Relaxed surfaces of Ba2MgWO6 (Fm-3m)

Miller indices refer to the conventional cell with roughly a = 8.1 Å. A slab's termination, or an adsorbate's site, needn't be the most stable one. Unless it was free, the lattice is the bulk crystal's, which may come from another functional.

A (110) slab (8 Ba, 4 Mg, 24 O and 4 W atoms), relaxed in r2SCAN+rVV10:
40
Lattice="5.7152 0 0 0 8.0825 0 0 0 27.1002" pbc="T T F"
O 1.45 0 8.001
O 4.265 0 8.001
W 2.858 0 9.102
Ba 0 1.849 9.293
O 2.858 2.005 9.253
O 2.858 6.077 9.253
Ba 0 6.233 9.293
Mg 2.858 4.041 9.559
O 1.49 0 10.671
O 4.226 0 10.671
O 1.308 4.041 10.682
O 4.407 4.041 10.682
Mg 0 0 12.127
Ba 2.858 1.941 12.085
O 0 2.119 12.121
W 0 4.041 12.125
O 0 5.964 12.121
Ba 2.858 6.142 12.085
O 1.382 4.041 13.428
O 4.333 4.041 13.428
O 1.476 0 13.672
O 4.24 0 13.672
W 2.858 0 14.975
O 2.858 1.923 14.979
Ba 0 2.101 15.015
Mg 2.858 4.041 14.974
Ba 0 5.982 15.015
O 2.858 6.16 14.979
O 1.549 0 16.418
O 4.166 0 16.418
O 1.368 4.041 16.429
O 4.347 4.041 16.429
Mg 0 0 17.541
O 0 2.036 17.848
Ba 2.858 2.192 17.807
Ba 2.858 5.89 17.807
O 0 6.047 17.848
W 0 4.041 17.998
O 1.407 4.041 19.1
O 4.308 4.041 19.1

A (111) slab (12 Ba, 6 Mg, 36 O and 6 W atoms), relaxed in r2SCAN+rVV10:
60
Lattice="5.7152 0 0 0 9.899 0 0 0 29.7993" pbc="T T F"
Mg 0 9.896 8.398
O 1.509 0.875 8.992
O 4.206 0.875 8.992
O 2.858 3.211 9.149
Ba 0 3.434 9.089
O 0 8.172 9.056
O 1.353 5.831 9.196
O 4.362 5.831 9.196
Ba 2.858 8.102 9.211
W 2.858 1.694 10.15
W 0 6.555 10.196
O 2.858 0.055 11.27
O 1.469 2.405 11.287
O 4.246 2.405 11.287
O 0 5.007 11.365
Ba 2.858 4.958 11.358
O 1.363 7.431 11.357
O 4.352 7.431 11.357
Ba 0 9.875 11.5
Mg 0 3.298 12.57
Mg 2.858 8.25 12.56
Ba 2.858 1.657 13.707
Ba 0 6.591 13.708
O 0 1.574 13.78
O 1.496 4.154 13.782
O 4.219 4.154 13.782
O 2.858 6.524 13.792
O 1.367 9.118 13.792
O 4.348 9.118 13.792
W 0 0 14.9
W 2.858 4.949 14.9
O 1.367 0.781 16.007
O 4.348 0.781 16.007
O 2.858 3.375 16.008
O 1.496 5.745 16.017
O 4.219 5.745 16.017
O 0 8.325 16.019
Ba 0 3.308 16.091
Ba 2.858 8.242 16.093
Mg 2.858 1.649 17.24
Mg 0 6.601 17.23
Ba 0 0.024 18.299
O 1.363 2.468 18.442
O 4.352 2.468 18.442
O 0 4.892 18.435
Ba 2.858 4.941 18.441
O 1.469 7.494 18.512
O 4.246 7.494 18.512
O 2.858 9.844 18.529
W 0 3.344 19.603
W 2.858 8.205 19.649
Ba 2.858 1.797 20.588
O 1.353 4.068 20.603
O 4.362 4.068 20.603
O 0 1.727 20.743
Ba 0 6.465 20.71
O 2.858 6.688 20.65
O 1.509 9.024 20.807
O 4.206 9.024 20.807
Mg 0 0.003 21.401

A (100) slab (6 Ba, 3 Mg, 18 O and 3 W atoms), relaxed in r2SCAN+rVV10:
30
Lattice="5.7152 0 0 0 5.7152 0 0 0 27.9237" pbc="T T F"
O 0 0 7.963
Ba 2.858 0 8.113
W 0 0 9.794
O 1.426 1.35 9.853
O 4.289 1.35 9.853
O 1.426 4.366 9.853
O 4.289 4.366 9.853
Mg 2.858 2.858 10.092
O 0 0 11.781
Ba 0 2.858 11.859
Ba 2.858 0 11.952
O 2.858 2.858 12.042
Mg 0 0 13.962
O 1.495 1.498 13.962
O 4.22 1.498 13.962
W 2.858 2.858 13.962
O 1.495 4.217 13.962
O 4.22 4.217 13.962
O 2.858 2.858 15.881
Ba 2.858 0 15.972
O 0 0 16.143
Ba 0 2.858 16.065
Mg 2.858 2.858 17.832
W 0 0 18.13
O 1.426 1.35 18.07
O 4.289 1.35 18.07
O 1.426 4.366 18.07
O 4.289 4.366 18.07
Ba 2.858 0 19.811
O 0 0 19.96

A (210) slab (12 Ba, 6 Mg, 36 O and 6 W atoms), relaxed in r2SCAN+rVV10 with the first 30 atoms held:
60
Lattice="8.0825 0 0 -4.0412 9.0365 0 0 0 27.424" pbc="T T F"
O 0 0.945 11.35
O -2.113 5.422 11.432
Mg 0 5.422 11.432
O 2.113 5.422 11.432
W 4.041 5.422 11.432
O 4.041 0.862 11.515
Ba 2.021 2.711 12.336
Ba 6.062 2.711 12.336
O 4.041 7.147 12.295
O 0 7.312 12.377
Mg 0 0 13.24
O 2.113 0 13.24
W 4.041 0 13.24
O 5.97 0 13.24
O 4.041 4.559 13.157
O 0 4.477 13.322
O 4.041 1.725 14.102
Ba -2.021 6.326 14.143
Ba 2.021 6.326 14.143
O 0 1.89 14.184
W 0 3.615 15.047
O 1.929 3.615 15.047
Mg 4.041 3.615 15.047
O 6.154 3.615 15.047
O 0 8.174 14.965
O 4.041 8.092 15.129
O 0 5.34 15.909
Ba 2.021 0.904 15.951
Ba 6.062 0.904 15.951
O 4.041 5.504 15.992
O 0 2.873 8.043
O 0 0.102 8.824
Ba -1.832 4.593 8.888
Ba 1.832 4.593 8.888
W 0 1.761 9.507
O 0 6.283 9.523
O 2.017 1.823 9.595
O 6.065 1.823 9.595
O 4.041 6.2 9.706
Mg 4.041 1.906 9.888
O 4.041 3.706 10.522
Ba -2.068 8.106 10.471
Ba 2.068 8.106 10.471
O 0 3.526 10.578
Mg 0 7.304 16.719
O 0 2.825 16.816
O -2.083 7.183 16.821
O 2.083 7.183 16.821
W 4.041 7.249 16.959
O 4.041 2.84 17.081
Ba 2.128 4.555 17.674
Ba 5.954 4.555 17.674
O 4.041 8.977 17.652
O 0 8.998 17.864
Mg 0 1.663 18.447
O 4.041 6.228 18.472
O 2.116 1.968 18.557
O 5.966 1.968 18.557
W 4.041 1.587 18.657
O 4.041 1.588 20.378
